Relaxed structures from a DFT study of an adlayer of CH3O on Mo(111)

They can include metastable forms and reference structures, such as a clean host or a free molecule. Learned potentials proposed many of the starting structures, and made any amorphous part.

A slab (C12H36Mo84O12), relaxed in rev-vdW-DF2 with the first 42 atoms held:
144
Lattice="11.7814 0 0 -5.8907 10.203 0 0 0 27.5" pbc="T T F"
Mo 9.257 0.486 6
Mo 1.683 1.943 6
Mo 5.891 3.401 6
Mo -1.683 4.859 6
Mo 2.525 6.316 6
Mo 6.732 7.774 6
Mo -0.841 9.231 6
Mo 6.732 0.972 6.909
Mo -0.841 2.429 6.909
Mo 3.366 3.887 6.909
Mo 7.574 5.344 6.909
Mo 0 6.802 6.909
Mo 4.208 8.26 6.909
Mo -3.366 9.717 6.909
Mo 0 0 7.818
Mo 4.208 1.458 7.818
Mo 8.415 2.915 7.818
Mo 0.842 4.373 7.818
Mo 5.049 5.83 7.818
Mo -2.525 7.288 7.818
Mo 1.683 8.745 7.818
Mo 9.257 0.486 8.727
Mo 1.683 1.943 8.727
Mo 5.891 3.401 8.727
Mo -1.683 4.859 8.727
Mo 2.525 6.316 8.727
Mo 6.732 7.774 8.727
Mo -0.841 9.231 8.727
Mo 6.732 0.972 9.636
Mo -0.841 2.429 9.636
Mo 3.366 3.887 9.636
Mo 7.574 5.344 9.636
Mo 0 6.802 9.636
Mo 4.208 8.26 9.636
Mo -3.366 9.717 9.636
Mo 0 0 10.545
Mo 4.208 1.458 10.545
Mo 8.415 2.915 10.545
Mo 0.842 4.373 10.545
Mo 5.049 5.83 10.545
Mo -2.525 7.288 10.545
Mo 1.683 8.745 10.545
Mo 9.257 0.485 11.459
Mo 1.682 1.951 11.468
Mo 5.887 3.402 11.466
Mo -1.696 4.842 11.464
Mo 2.535 6.313 11.453
Mo 6.741 7.764 11.469
Mo -0.851 9.239 11.452
Mo -0.842 2.393 12.347
Mo 0.004 6.797 12.305
Mo 4.236 8.257 12.35
Mo 6.716 0.998 12.366
Mo 3.389 3.875 12.378
Mo 7.541 5.318 12.383
Mo -3.391 9.721 12.357
Mo 4.182 1.485 13.297
Mo 8.381 2.88 13.302
Mo 0.844 4.365 13.287
Mo 5.074 5.817 13.301
Mo -2.539 7.27 13.286
Mo 1.693 8.767 13.261
Mo 5.892 10.19 13.288
Mo -1.756 4.768 14.112
Mo 2.563 6.316 14.128
Mo -0.88 9.255 14.11
Mo 9.264 0.494 14.205
Mo 1.674 1.922 14.206
Mo 6.734 7.753 14.218
Mo 5.833 3.379 14.357
Mo 0.031 6.83 14.929
Mo 6.639 0.862 15.126
Mo -0.812 2.389 15.105
Mo 4.199 8.256 15.103
Mo -3.372 9.671 15.111
Mo 3.264 3.932 15.172
Mo 7.641 5.361 15.224
Mo 0.749 4.492 15.778
Mo -2.403 7.213 15.78
Mo 1.663 8.733 15.759
Mo 4.08 1.459 15.907
Mo 8.482 2.665 15.924
Mo 5.035 6.003 15.887
Mo -5.855 10.195 15.943
O 6.687 3.803 16.334
O -0.51 6.271 16.913
O -0.418 3.288 16.987
O 3.168 8.191 17.028
O -2.592 8.896 17.007
O 6.899 0.003 17.079
O 2.378 4.217 17.097
O 8.269 6.066 17.139
C 6.101 3.524 17.612
H 5.055 3.851 17.616
O 3.829 1.563 17.795
O 8.677 2.341 17.812
H 6.14 2.442 17.765
O 5.247 6.241 17.774
O -5.815 10.19 17.843
H -2.163 4.719 17.993
H 1.021 7.237 17.966
H 2.795 6.019 18.06
C -0.026 6.905 18.09
H -4.132 8.266 18.248
H -0.67 9.831 18.241
H 3.332 9.868 18.237
H 0.969 2.453 18.276
C -0.046 2.882 18.283
C 2.629 4.952 18.28
C -2.922 5.464 18.279
H -0.648 7.777 18.333
C 3.436 8.772 18.287
C -3.209 8.865 18.279
C 0.383 10.135 18.344
H 6.673 4.042 18.383
H -0.759 2.14 18.643
H 4.452 8.512 18.582
H -3.439 9.889 18.586
H 6.307 0.911 18.844
H 3.52 4.561 18.792
H 8.088 4.985 18.901
H -2.45 6.245 18.898
H -0.063 6.197 18.938
H -0.07 3.759 18.959
H 1.77 4.844 18.965
H -2.516 8.42 19.02
H 2.731 8.365 19.038
H 0.919 9.417 18.986
C 3.737 1.867 19.149
C 5.545 6.303 19.131
C 8.6 2.268 19.201
C -5.777 10.183 19.242
H 6.476 6.871 19.305
H 2.752 2.303 19.393
H 4.511 2.6 19.452
H 0.861 0.696 19.621
H 8.871 1.257 19.558
H 7.579 2.482 19.57
H 5.681 5.293 19.564
H 6.265 9.182 19.626
H 10.914 0.259 19.664
H 9.284 2.996 19.675
H 4.726 6.786 19.695
H 3.88 0.959 19.765

A slab (C12H36Mo84O12), relaxed in rev-vdW-DF2 with the first 42 atoms held:
144
Lattice="11.7814 0 0 -5.8907 10.203 0 0 0 27.5" pbc="T T F"
Mo 9.257 0.486 6
Mo 1.683 1.943 6
Mo 5.891 3.401 6
Mo -1.683 4.859 6
Mo 2.525 6.316 6
Mo 6.732 7.774 6
Mo -0.841 9.231 6
Mo 6.732 0.972 6.909
Mo -0.841 2.429 6.909
Mo 3.366 3.887 6.909
Mo 7.574 5.344 6.909
Mo 0 6.802 6.909
Mo 4.208 8.26 6.909
Mo -3.366 9.717 6.909
Mo 0 0 7.818
Mo 4.208 1.458 7.818
Mo 8.415 2.915 7.818
Mo 0.842 4.373 7.818
Mo 5.049 5.83 7.818
Mo -2.525 7.288 7.818
Mo 1.683 8.745 7.818
Mo 9.257 0.486 8.727
Mo 1.683 1.943 8.727
Mo 5.891 3.401 8.727
Mo -1.683 4.859 8.727
Mo 2.525 6.316 8.727
Mo 6.732 7.774 8.727
Mo -0.841 9.231 8.727
Mo 6.732 0.972 9.636
Mo -0.841 2.429 9.636
Mo 3.366 3.887 9.636
Mo 7.574 5.344 9.636
Mo 0 6.802 9.636
Mo 4.208 8.26 9.636
Mo -3.366 9.717 9.636
Mo 0 0 10.545
Mo 4.208 1.458 10.545
Mo 8.415 2.915 10.545
Mo 0.842 4.373 10.545
Mo 5.049 5.83 10.545
Mo -2.525 7.288 10.545
Mo 1.683 8.745 10.545
Mo 9.246 0.474 11.459
Mo 1.685 1.948 11.459
Mo 5.89 3.411 11.472
Mo -1.701 4.849 11.465
Mo 2.533 6.312 11.452
Mo 6.735 7.758 11.473
Mo -0.851 9.239 11.456
Mo -0.854 2.401 12.345
Mo -0.016 6.786 12.33
Mo 6.723 0.993 12.361
Mo 3.388 3.879 12.361
Mo 7.548 5.319 12.403
Mo 4.224 8.253 12.351
Mo -3.384 9.72 12.354
Mo 4.198 1.48 13.287
Mo 8.392 2.899 13.298
Mo 0.837 4.346 13.266
Mo -2.54 7.282 13.286
Mo 1.67 8.744 13.282
Mo -5.882 10.2 13.269
Mo 5.064 5.821 13.367
Mo 2.525 6.291 14.108
Mo -0.868 9.273 14.125
Mo 9.26 0.473 14.178
Mo 1.686 1.916 14.19
Mo -1.722 4.811 14.159
Mo 6.718 7.745 14.221
Mo 5.891 3.342 14.324
Mo -0.023 6.773 15.015
Mo 4.215 8.312 15.041
Mo 6.714 0.884 15.132
Mo -0.839 2.372 15.089
Mo 3.3 3.919 15.104
Mo -3.362 9.723 15.1
Mo 7.627 5.363 15.216
Mo 0.783 4.354 15.744
Mo -2.495 7.281 15.78
Mo 1.645 8.643 15.77
Mo 4.079 1.467 15.907
Mo 8.558 2.744 15.89
Mo 5.877 10.179 15.929
Mo 4.757 6.006 16.172
O 6.101 4.346 16.289
O 3.311 7.659 16.887
O -0.341 3.261 17.027
O 0.246 7.493 16.988
O -2.765 8.9 17.021
O 7.097 0.06 17.069
O 3.509 4.613 17.126
O -3.441 6.026 17.135
H 1.702 5.617 17.284
H 6.445 2.654 17.423
C 6.117 3.688 17.573
O 3.804 1.607 17.785
O 8.717 2.495 17.783
O 5.849 10.183 17.83
C 2.404 4.983 17.896
H 5.101 3.689 17.964
H -1.993 4.823 18.028
O 5.522 6.431 17.98
H 3.225 9.387 18.037
H -0.57 9.705 18.011
C 3.532 8.335 18.139
H 6.795 4.228 18.233
C 0.402 10.174 18.231
H 1.914 4.089 18.306
C -2.814 5.509 18.293
C 0.115 7.079 18.331
H -4.223 8.2 18.325
C -3.346 8.868 18.313
H 0.847 2.317 18.436
C -0.119 2.84 18.354
H -0.134 6.007 18.395
H 4.585 8.264 18.391
H 6.112 0.975 18.638
H -0.914 2.155 18.648
H -3.637 9.883 18.597
H 2.7 5.633 18.738
H -0.687 7.648 18.83
H 8.246 4.963 18.92
H -2.426 6.343 18.899
H 1.046 7.256 18.894
H 2.927 7.843 18.92
H -0.128 3.713 19.035
H -2.598 8.504 19.042
H 0.937 9.585 18.998
C 3.654 1.844 19.148
C 8.484 2.206 19.122
C 5.766 10.092 19.223
H 8.621 1.128 19.323
C 5.373 6.053 19.312
H 2.586 1.881 19.432
H 7.451 2.471 19.422
H 4.114 2.807 19.445
H 4.774 5.13 19.448
H 10.631 0.102 19.571
H 6.046 9.083 19.572
H 0.555 0.611 19.709
H 4.132 1.039 19.738
H 9.173 2.775 19.776
H 6.363 5.87 19.779
H 4.88 6.848 19.911

A slab (C12H36Mo84O12), relaxed in rev-vdW-DF2 with the first 42 atoms held:
144
Lattice="11.7814 0 0 -5.8907 10.203 0 0 0 27.5" pbc="T T F"
Mo 9.257 0.486 6
Mo 1.683 1.943 6
Mo 5.891 3.401 6
Mo -1.683 4.859 6
Mo 2.525 6.316 6
Mo 6.732 7.774 6
Mo -0.841 9.231 6
Mo 6.732 0.972 6.909
Mo -0.841 2.429 6.909
Mo 3.366 3.887 6.909
Mo 7.574 5.344 6.909
Mo 0 6.802 6.909
Mo 4.208 8.26 6.909
Mo -3.366 9.717 6.909
Mo 0 0 7.818
Mo 4.208 1.458 7.818
Mo 8.415 2.915 7.818
Mo 0.842 4.373 7.818
Mo 5.049 5.83 7.818
Mo -2.525 7.288 7.818
Mo 1.683 8.745 7.818
Mo 9.257 0.486 8.727
Mo 1.683 1.943 8.727
Mo 5.891 3.401 8.727
Mo -1.683 4.859 8.727
Mo 2.525 6.316 8.727
Mo 6.732 7.774 8.727
Mo -0.841 9.231 8.727
Mo 6.732 0.972 9.636
Mo -0.841 2.429 9.636
Mo 3.366 3.887 9.636
Mo 7.574 5.344 9.636
Mo 0 6.802 9.636
Mo 4.208 8.26 9.636
Mo -3.366 9.717 9.636
Mo 0 0 10.545
Mo 4.208 1.458 10.545
Mo 8.415 2.915 10.545
Mo 0.842 4.373 10.545
Mo 5.049 5.83 10.545
Mo -2.525 7.288 10.545
Mo 1.683 8.745 10.545
Mo 9.252 0.484 11.464
Mo 1.689 1.945 11.45
Mo 5.89 3.395 11.47
Mo -1.694 4.855 11.459
Mo 2.52 6.32 11.465
Mo 6.725 7.769 11.463
Mo -0.84 9.232 11.461
Mo -0.838 2.421 12.327
Mo -3.35 9.707 12.348
Mo 6.726 0.955 12.379
Mo 3.352 3.909 12.36
Mo 7.563 5.346 12.359
Mo 0.012 6.814 12.351
Mo 4.195 8.235 12.361
Mo 4.224 1.461 13.279
Mo 8.388 2.896 13.302
Mo 0.833 4.397 13.287
Mo 5.037 5.825 13.287
Mo -2.537 7.279 13.277
Mo 1.666 8.751 13.301
Mo 5.891 10.185 13.271
Mo 9.212 0.446 14.133
Mo 1.673 1.986 14.121
Mo -1.679 4.892 14.141
Mo 5.867 3.394 14.186
Mo 2.507 6.305 14.249
Mo 6.742 7.734 14.184
Mo -0.832 9.195 14.191
Mo -0.823 2.431 15.012
Mo 3.285 3.925 15.131
Mo 7.578 5.318 15.125
Mo -0.02 6.801 15.111
Mo 4.21 8.245 15.103
Mo -3.372 9.701 15.061
Mo 6.722 0.944 15.349
Mo 0.009 0.017 15.743
Mo 4.131 1.498 15.743
Mo 8.478 2.91 15.799
Mo 5.055 5.812 15.898
Mo -2.561 7.331 15.9
Mo 1.769 8.667 15.918
Mo 0.774 4.373 15.98
O -1.519 2.725 16.982
O 3.62 3.006 17
O -0.122 5.973 17.036
O 4.839 8.991 17.001
O -4.227 9.951 16.995
O 5.446 0.748 17.08
O 7.845 1.465 17.119
O 7.92 4.452 17.076
H 9.877 0.824 17.75
H 1.804 1.65 17.82
O 1.106 3.652 17.783
O 5.236 5.691 17.778
O -2.697 7.563 17.795
O 2.059 8.636 17.793
H -1.458 9.295 17.75
H -0.208 1.432 17.893
C 10.508 1.705 17.934
H -2.057 5.122 17.878
H 6.363 8.055 18.037
C 1.961 0.595 18.091
C -0.703 10.012 18.095
C 8.73 4.781 18.195
C 5.377 8.513 18.215
C 0.166 6.479 18.329
H 0.211 9.464 18.332
H 2.998 0.447 18.407
C 7.436 1.75 18.444
C 3.818 3.253 18.373
H -0.067 7.546 18.366
H 6.621 2.488 18.469
H 4.888 3.18 18.608
H 3.447 4.252 18.623
H 1.227 6.328 18.57
H 4.702 7.774 18.649
H 8.848 3.898 18.841
H 8.23 5.561 18.771
H 1.317 0.328 18.95
H 5.485 9.358 18.921
H 4.848 0.339 19.006
H 7.113 0.839 18.959
H 10.322 2.083 18.957
H 8.291 2.151 19.005
H 3.277 2.511 18.982
C 0.761 3.674 19.133
C 5.671 5.559 19.101
H -0.458 5.961 19.074
H 6.242 4.628 19.234
C -2.841 7.838 19.156
C 2.365 8.626 19.153
H -0.306 3.911 19.291
H 6.32 6.403 19.387
H -3.854 8.211 19.384
H 3.078 9.43 19.4
H 2.804 7.658 19.453
H -2.118 8.601 19.493
H 0.947 2.681 19.59
H 1.363 4.408 19.702
H 4.807 5.543 19.792
H -2.658 6.931 19.761
H 1.451 8.779 19.762

A slab (C14H42Mo84O14), relaxed in rev-vdW-DF2 with the first 42 atoms held:
154
Lattice="11.7814 0 0 -5.8907 10.203 0 0 0 27.5" pbc="T T F"
Mo 9.257 0.486 6
Mo 1.683 1.943 6
Mo 5.891 3.401 6
Mo -1.683 4.859 6
Mo 2.525 6.316 6
Mo 6.732 7.774 6
Mo -0.841 9.231 6
Mo 6.732 0.972 6.909
Mo -0.841 2.429 6.909
Mo 3.366 3.887 6.909
Mo 7.574 5.344 6.909
Mo 0 6.802 6.909
Mo 4.208 8.26 6.909
Mo -3.366 9.717 6.909
Mo 0 0 7.818
Mo 4.208 1.458 7.818
Mo 8.415 2.915 7.818
Mo 0.842 4.373 7.818
Mo 5.049 5.83 7.818
Mo -2.525 7.288 7.818
Mo 1.683 8.745 7.818
Mo 9.257 0.486 8.727
Mo 1.683 1.943 8.727
Mo 5.891 3.401 8.727
Mo -1.683 4.859 8.727
Mo 2.525 6.316 8.727
Mo 6.732 7.774 8.727
Mo -0.841 9.231 8.727
Mo 6.732 0.972 9.636
Mo -0.841 2.429 9.636
Mo 3.366 3.887 9.636
Mo 7.574 5.344 9.636
Mo 0 6.802 9.636
Mo 4.208 8.26 9.636
Mo -3.366 9.717 9.636
Mo 0 0 10.545
Mo 4.208 1.458 10.545
Mo 8.415 2.915 10.545
Mo 0.842 4.373 10.545
Mo 5.049 5.83 10.545
Mo -2.525 7.288 10.545
Mo 1.683 8.745 10.545
Mo 6.727 7.761 11.44
Mo 9.238 0.476 11.457
Mo 1.708 1.956 11.463
Mo 5.872 3.41 11.49
Mo -1.689 4.854 11.454
Mo 2.525 6.309 11.479
Mo -0.838 9.236 11.456
Mo -0.833 2.409 12.296
Mo 4.193 8.234 12.343
Mo 6.715 0.967 12.389
Mo 3.367 3.903 12.411
Mo 7.545 5.35 12.373
Mo 0.028 6.81 12.362
Mo -3.346 9.714 12.351
Mo 5.895 10.17 13.236
Mo 4.246 1.445 13.304
Mo 8.37 2.905 13.297
Mo 0.853 4.405 13.328
Mo -2.502 7.285 13.252
Mo 1.63 8.743 13.304
Mo 5.024 5.84 13.384
Mo 9.187 0.456 14.114
Mo -1.662 4.89 14.081
Mo 6.766 7.756 14.149
Mo 1.702 1.986 14.163
Mo -0.822 9.214 14.209
Mo 5.859 3.374 14.273
Mo 2.503 6.327 14.289
Mo -0.804 2.358 14.896
Mo 4.079 8.338 15.011
Mo 7.646 5.352 15.107
Mo -0.067 6.804 15.143
Mo -3.353 9.705 15.056
Mo 3.227 3.744 15.207
Mo 6.785 0.919 15.379
Mo 5.875 10.137 15.712
Mo 4.152 1.409 15.806
Mo 8.633 2.923 15.762
Mo -2.525 7.316 15.893
Mo 1.698 8.719 16.002
Mo 0.522 4.295 16.173
O 5.85 4.582 16.189
O 2.412 5.34 16.258
Mo 5.704 6.684 16.276
O -1.189 3.029 16.851
O 8.461 4.601 16.925
O 5.041 8.601 16.939
O -4.286 9.832 16.979
O -0.329 6.011 17.091
O 5.536 0.792 17.173
O 8.002 1.509 17.156
O 3.518 2.814 17.177
H 5.919 2.871 17.34
H 10.141 1.15 17.529
C 5.946 3.948 17.483
H 4.068 5.63 17.455
C 2.979 5.802 17.484
H 2.783 6.871 17.585
H 1.802 1.544 17.722
H -1.496 9.361 17.736
C -0.993 1.991 17.817
O -2.67 7.545 17.783
H 0.059 1.716 17.854
O 1.961 8.668 17.941
C 1.895 0.5 18.046
O 1.083 3.771 18.05
H 6.843 4.251 17.996
H 5.105 4.28 18.075
C -0.734 10.039 18.142
O 6.238 6.548 18.209
C 8.876 4.732 18.269
H -1.844 4.973 18.3
H 2.548 5.22 18.303
H -0.243 7.64 18.333
C 4.813 8.866 18.323
H 2.913 0.323 18.401
C -0.09 6.564 18.377
H 0.133 9.443 18.417
H 4.158 9.738 18.416
C 7.732 1.504 18.544
C 3.621 2.83 18.593
H 0.927 6.343 18.709
H 7.347 0.532 18.849
H -1.29 2.341 18.818
H 8.712 3.783 18.803
H 8.288 5.516 18.754
H 4.34 8.008 18.799
H 5.783 9.045 18.806
H 1.216 0.311 18.901
H 7 2.269 18.851
H 4.572 2.369 18.906
H 4.788 0.35 19.048
H 3.587 3.848 19
H 8.662 1.686 19.109
H 2.8 2.285 19.068
H -0.793 6.152 19.117
C -3.052 7.899 19.075
H -4.086 8.27 19.09
C 2.039 8.473 19.325
C 0.708 3.818 19.388
C 5.828 6.23 19.497
H -2.381 8.674 19.489
H -0.343 4.122 19.552
H 4.738 6.017 19.578
H 2.475 7.487 19.577
H -2.993 7.027 19.753
H 1.04 8.513 19.799
H 2.662 9.246 19.806
H 0.831 2.822 19.866
H 6.352 5.328 19.881
H 1.341 4.526 19.97
H 6.045 7.055 20.207

A slab (C14H42Mo84O14), relaxed in rev-vdW-DF2 with the first 42 atoms held:
154
Lattice="11.7814 0 0 -5.8907 10.203 0 0 0 27.5" pbc="T T F"
Mo 9.257 0.486 6
Mo 1.683 1.943 6
Mo 5.891 3.401 6
Mo -1.683 4.859 6
Mo 2.525 6.316 6
Mo 6.732 7.774 6
Mo -0.841 9.231 6
Mo 6.732 0.972 6.909
Mo -0.841 2.429 6.909
Mo 3.366 3.887 6.909
Mo 7.574 5.344 6.909
Mo 0 6.802 6.909
Mo 4.208 8.26 6.909
Mo -3.366 9.717 6.909
Mo 0 0 7.818
Mo 4.208 1.458 7.818
Mo 8.415 2.915 7.818
Mo 0.842 4.373 7.818
Mo 5.049 5.83 7.818
Mo -2.525 7.288 7.818
Mo 1.683 8.745 7.818
Mo 9.257 0.486 8.727
Mo 1.683 1.943 8.727
Mo 5.891 3.401 8.727
Mo -1.683 4.859 8.727
Mo 2.525 6.316 8.727
Mo 6.732 7.774 8.727
Mo -0.841 9.231 8.727
Mo 6.732 0.972 9.636
Mo -0.841 2.429 9.636
Mo 3.366 3.887 9.636
Mo 7.574 5.344 9.636
Mo 0 6.802 9.636
Mo 4.208 8.26 9.636
Mo -3.366 9.717 9.636
Mo 0 0 10.545
Mo 4.208 1.458 10.545
Mo 8.415 2.915 10.545
Mo 0.842 4.373 10.545
Mo 5.049 5.83 10.545
Mo -2.525 7.288 10.545
Mo 1.683 8.745 10.545
Mo 9.238 0.477 11.459
Mo 1.699 1.949 11.451
Mo 5.881 3.409 11.482
Mo -1.694 4.857 11.458
Mo 2.534 6.32 11.481
Mo 6.73 7.765 11.453
Mo -0.841 9.231 11.46
Mo -0.846 2.414 12.296
Mo -3.358 9.697 12.344
Mo 6.713 0.965 12.385
Mo 3.37 3.916 12.396
Mo 7.546 5.35 12.381
Mo 0.028 6.813 12.355
Mo 4.198 8.239 12.366
Mo 4.226 1.457 13.285
Mo 8.372 2.897 13.296
Mo 0.861 4.397 13.283
Mo 5.045 5.849 13.348
Mo -2.514 7.264 13.274
Mo 1.642 8.743 13.313
Mo 5.886 10.185 13.255
Mo 9.191 0.437 14.126
Mo 1.661 1.964 14.083
Mo -1.664 4.883 14.088
Mo 6.758 7.756 14.177
Mo -0.832 9.188 14.19
Mo 5.856 3.36 14.27
Mo 2.485 6.301 14.307
Mo -0.815 2.42 14.936
Mo -3.369 9.661 15.037
Mo 7.639 5.324 15.146
Mo -0.027 6.788 15.14
Mo 4.135 8.347 15.052
Mo 3.234 3.864 15.186
Mo 6.705 0.898 15.351
Mo 0.029 0.001 15.74
Mo 4.063 1.434 15.743
Mo 8.56 2.834 15.776
Mo -2.553 7.312 15.944
Mo 0.724 4.299 15.953
Mo 1.687 8.713 15.985
O 5.906 4.487 16.216
O 3.643 5.741 16.29
Mo 5.644 6.571 16.342
O -1.446 2.665 16.935
O 8.418 4.483 16.948
O 1.773 0.182 16.963
O -0.073 5.908 17.047
O 5.139 8.557 16.995
O 5.411 0.75 17.11
O 7.875 1.419 17.128
O 3.484 2.867 17.056
H 10.14 0.649 17.224
H 5.874 2.806 17.423
C 5.894 3.889 17.531
H 0.013 1.417 17.607
C 10.692 1.518 17.644
C 3.074 5.848 17.603
H 2.595 6.825 17.692
H -1.869 9.534 17.669
O 0.967 3.493 17.769
H 2.344 5.045 17.756
O -2.559 7.419 17.857
O 1.813 8.711 17.928
H 5 4.23 18.046
C -0.932 9.976 18.02
H 6.76 4.212 18.095
H -0.201 9.166 18.086
C 8.952 4.64 18.241
H -1.815 5.024 18.164
H -4.494 8.802 18.25
O 6.251 6.509 18.26
C 4.643 8.691 18.337
C -4.219 9.863 18.278
H 3.865 5.744 18.357
C 0.076 6.356 18.379
H -0.218 7.403 18.438
H 3.938 9.521 18.372
C 7.653 1.454 18.523
C 3.394 2.651 18.45
H 4.133 7.781 18.646
H 10.427 1.588 18.717
H 2.61 1.921 18.672
H 1.104 6.242 18.728
H 0.909 0.23 18.84
H 6.928 0.696 18.822
H 4.361 2.271 18.821
H 8.978 3.667 18.755
H 8.322 5.334 18.805
H -3.277 9.98 18.822
H 7.282 2.429 18.87
H 4.818 0.231 19.018
H 3.166 3.583 18.987
H 5.478 8.871 19.022
H 8.597 1.251 19.057
C 0.571 3.488 19.1
H -0.557 5.777 19.06
H -0.512 3.664 19.226
C -2.607 7.546 19.248
C 1.852 8.603 19.323
H 0.793 2.505 19.567
C 6 6.217 19.593
H 2.248 7.623 19.648
H -3.641 7.683 19.598
H -2.008 8.406 19.594
H 1.109 4.246 19.707
H -2.207 6.649 19.747
H 4.988 5.785 19.769
H 0.843 8.712 19.762
H 2.491 9.382 19.771
H 6.72 5.473 19.996
H 6.07 7.119 20.237

A slab (C14H42Mo84O14), relaxed in rev-vdW-DF2 with the first 42 atoms held:
154
Lattice="11.7814 0 0 -5.8907 10.203 0 0 0 27.5" pbc="T T F"
Mo 9.257 0.486 6
Mo 1.683 1.943 6
Mo 5.891 3.401 6
Mo -1.683 4.859 6
Mo 2.525 6.316 6
Mo 6.732 7.774 6
Mo -0.841 9.231 6
Mo 6.732 0.972 6.909
Mo -0.841 2.429 6.909
Mo 3.366 3.887 6.909
Mo 7.574 5.344 6.909
Mo 0 6.802 6.909
Mo 4.208 8.26 6.909
Mo -3.366 9.717 6.909
Mo 0 0 7.818
Mo 4.208 1.458 7.818
Mo 8.415 2.915 7.818
Mo 0.842 4.373 7.818
Mo 5.049 5.83 7.818
Mo -2.525 7.288 7.818
Mo 1.683 8.745 7.818
Mo 9.257 0.486 8.727
Mo 1.683 1.943 8.727
Mo 5.891 3.401 8.727
Mo -1.683 4.859 8.727
Mo 2.525 6.316 8.727
Mo 6.732 7.774 8.727
Mo -0.841 9.231 8.727
Mo 6.732 0.972 9.636
Mo -0.841 2.429 9.636
Mo 3.366 3.887 9.636
Mo 7.574 5.344 9.636
Mo 0 6.802 9.636
Mo 4.208 8.26 9.636
Mo -3.366 9.717 9.636
Mo 0 0 10.545
Mo 4.208 1.458 10.545
Mo 8.415 2.915 10.545
Mo 0.842 4.373 10.545
Mo 5.049 5.83 10.545
Mo -2.525 7.288 10.545
Mo 1.683 8.745 10.545
Mo 9.237 0.477 11.46
Mo 1.699 1.95 11.451
Mo 5.88 3.408 11.482
Mo -1.693 4.857 11.457
Mo 2.535 6.32 11.482
Mo 6.729 7.766 11.452
Mo -0.839 9.231 11.459
Mo -0.847 2.414 12.298
Mo -3.357 9.698 12.34
Mo 6.712 0.964 12.388
Mo 3.372 3.914 12.396
Mo 7.545 5.351 12.379
Mo 0.03 6.814 12.356
Mo 4.197 8.24 12.368
Mo 4.226 1.456 13.292
Mo 8.372 2.898 13.294
Mo 0.862 4.398 13.283
Mo 5.047 5.849 13.347
Mo -2.514 7.265 13.271
Mo 1.642 8.744 13.319
Mo 5.885 10.188 13.254
Mo 9.186 0.437 14.13
Mo 1.66 1.965 14.082
Mo -1.662 4.884 14.086
Mo 6.757 7.759 14.173
Mo -0.828 9.188 14.189
Mo 5.855 3.36 14.273
Mo 2.487 6.3 14.308
Mo -0.814 2.425 14.943
Mo -3.368 9.658 15.028
Mo 7.638 5.33 15.138
Mo -0.022 6.793 15.136
Mo 4.132 8.346 15.057
Mo 3.238 3.855 15.183
Mo 6.69 0.89 15.365
Mo 0.024 0.005 15.733
Mo 4.05 1.415 15.755
Mo 8.557 2.835 15.77
Mo -2.549 7.337 15.941
Mo 0.724 4.303 15.95
Mo 1.686 8.708 16.006
O 5.923 4.478 16.224
O 3.655 5.728 16.273
Mo 5.653 6.563 16.338
O 1.782 0.217 16.927
O -1.464 2.635 16.947
O 8.436 4.498 16.924
O -0.099 5.904 17.04
O 5.158 8.55 16.99
O 5.41 0.736 17.113
O 7.863 1.433 17.116
O 3.487 2.872 17.06
H 10.123 0.615 17.197
H 5.848 2.79 17.405
C 5.92 3.866 17.535
C 3.089 5.84 17.586
H -0.039 1.384 17.69
C 10.641 1.482 17.664
H 2.348 5.047 17.739
H 2.622 6.823 17.669
O 0.951 3.495 17.761
H -1.074 9.074 17.757
O -2.546 7.489 17.855
O 1.827 8.677 17.957
H 6.815 4.13 18.087
H 5.053 4.235 18.076
H -1.835 5.244 18.062
C 8.991 4.746 18.19
O 6.274 6.491 18.25
H -4.497 8.81 18.176
C -4.166 9.854 18.225
C -0.753 10.042 18.162
H 3.88 5.726 18.34
C 4.678 8.684 18.337
C 0.086 6.369 18.363
H -0.149 7.432 18.402
H 3.947 9.491 18.374
C 7.699 1.534 18.514
C 3.381 2.681 18.456
H 10.303 1.53 18.717
H 2.602 1.946 18.683
H 9.163 3.799 18.719
H 1.108 6.205 18.701
H 4.204 7.761 18.662
H -3.187 9.893 18.702
H 4.342 0.261 18.794
H 6.658 1.729 18.808
H 4.347 2.321 18.849
H 8.301 5.369 18.765
H 0.129 9.916 18.792
H 1.027 0.24 18.851
H 8.31 2.355 18.911
H 8.029 0.605 18.989
H 3.136 3.618 18.974
H 5.516 8.899 19.009
C 0.537 3.492 19.087
H -0.566 5.832 19.062
H -0.545 3.683 19.195
C -2.596 7.583 19.247
C 1.915 8.457 19.336
H 0.74 2.505 19.555
C 6.024 6.209 19.585
H 2.352 7.47 19.576
H -3.621 7.781 19.597
H -1.941 8.393 19.617
H 1.076 4.242 19.703
H -2.26 6.651 19.728
H 4.994 5.829 19.772
H 0.922 8.496 19.818
H 2.55 9.212 19.833
H 6.711 5.429 19.977
H 6.147 7.105 20.229
